Relaxed surfaces of CdCa3Se4 (I4/mmm)

Miller indices refer to the conventional cell with roughly a = 5.8 Å, c = 11.7 Å. A slab's termination, or an adsorbate's site, needn't be the most stable one. Unless it was free, the lattice is the bulk crystal's, which may come from another functional.

A (001) slab (9 Ca, 3 Cd and 12 Se atoms), relaxed in r2SCAN+rVV10 with the first 8 atoms held:
24
Lattice="5.8616 0 0 0 5.8616 0 0 0 29.6663" pbc="T T F"
Se 2.931 2.931 13.342
Ca 2.931 0 13.408
Ca 0 2.931 13.408
Se 0 0 13.475
Cd 0 0 16.324
Se 2.931 0 16.324
Se 0 2.931 16.324
Ca 2.931 2.931 16.324
Se 0 0 7.476
Se 2.931 2.931 7.584
Ca 2.931 0 7.663
Ca 0 2.931 7.663
Cd 2.931 2.931 10.426
Ca 0 0 10.482
Se 2.931 0 10.505
Se 0 2.931 10.505
Se 0 0 19.192
Se 2.931 2.931 19.239
Ca 2.931 0 19.283
Ca 0 2.931 19.283
Cd 2.931 2.931 21.957
Ca 0 0 22.15
Se 2.931 0 22.242
Se 0 2.931 22.242

A (105) slab (30 Ca, 10 Cd and 40 Se atoms), relaxed in r2SCAN+rVV10:
80
Lattice="5.8616 0 0 0 31.5439 0 0 0 25.8571" pbc="T T F"
Se 2.931 31.332 7.402
Se 0 6.408 7.871
Se 2.931 22.108 7.881
Cd 0 31.098 7.887
Ca 2.931 6.42 8.101
Ca 0 22.124 8.122
Se 2.931 12.826 8.536
Se 0 28.544 8.579
Ca 2.931 28.758 8.633
Ca 0 12.787 8.752
Se 2.931 3.824 9.183
Ca 0 3.891 9.173
Ca 2.931 19.591 9.247
Se 0 19.55 9.266
Se 0 10.263 9.73
Se 2.931 26.118 9.682
Cd 2.931 10.531 9.944
Ca 2.931 1.036 9.999
Cd 0 26.144 10.038
Se 0 1.07 10.092
Se 2.931 16.865 10.193
Ca 0 16.927 10.439
Ca 2.931 23.372 10.517
Ca 0 7.558 10.569
Se 2.931 7.714 10.63
Se 0 23.469 10.624
Ca 2.931 14.129 11.211
Se 0 14.156 11.326
Ca 0 29.848 11.3
Se 2.931 29.94 11.391
Cd 2.931 4.889 11.729
Se 0 4.89 11.87
Cd 0 20.526 11.883
Se 2.931 20.688 11.887
Ca 0 11.385 12.437
Ca 2.931 27.187 12.396
Se 2.931 11.471 12.503
Se 0 27.213 12.523
Se 2.931 2.145 12.772
Ca 0 2.151 12.916
Ca 2.931 17.934 12.941
Se 0 17.94 13.085
Se 2.931 24.416 13.334
Se 0 8.613 13.354
Ca 2.931 8.7 13.42
Ca 0 24.442 13.461
Se 2.931 15.195 13.987
Se 0 30.94 13.971
Cd 2.931 31.102 13.974
Cd 0 15.195 14.129
Se 2.931 5.929 14.531
Se 0 21.689 14.466
Ca 0 5.956 14.647
Ca 2.931 21.78 14.557
Se 0 12.371 15.227
Se 2.931 28.16 15.233
Ca 2.931 12.526 15.289
Ca 0 28.256 15.34
Ca 2.931 3.158 15.418
Se 0 3.22 15.664
Se 2.931 19.014 15.765
Cd 2.931 25.484 15.819
Cd 0 9.554 15.913
Ca 0 19.048 15.858
Se 2.931 9.822 16.127
Se 0 25.511 16.175
Ca 0 0.493 16.61
Se 2.931 0.535 16.591
Ca 2.931 16.194 16.684
Se 0 16.261 16.674
Ca 2.931 7.298 17.105
Ca 0 22.871 17.225
Se 0 7.259 17.322
Se 2.931 23.084 17.278
Ca 2.931 29.504 17.735
Ca 0 13.665 17.756
Se 2.931 13.676 17.986
Cd 2.931 20.531 17.97
Se 0 29.52 17.976
Se 0 20.297 18.455
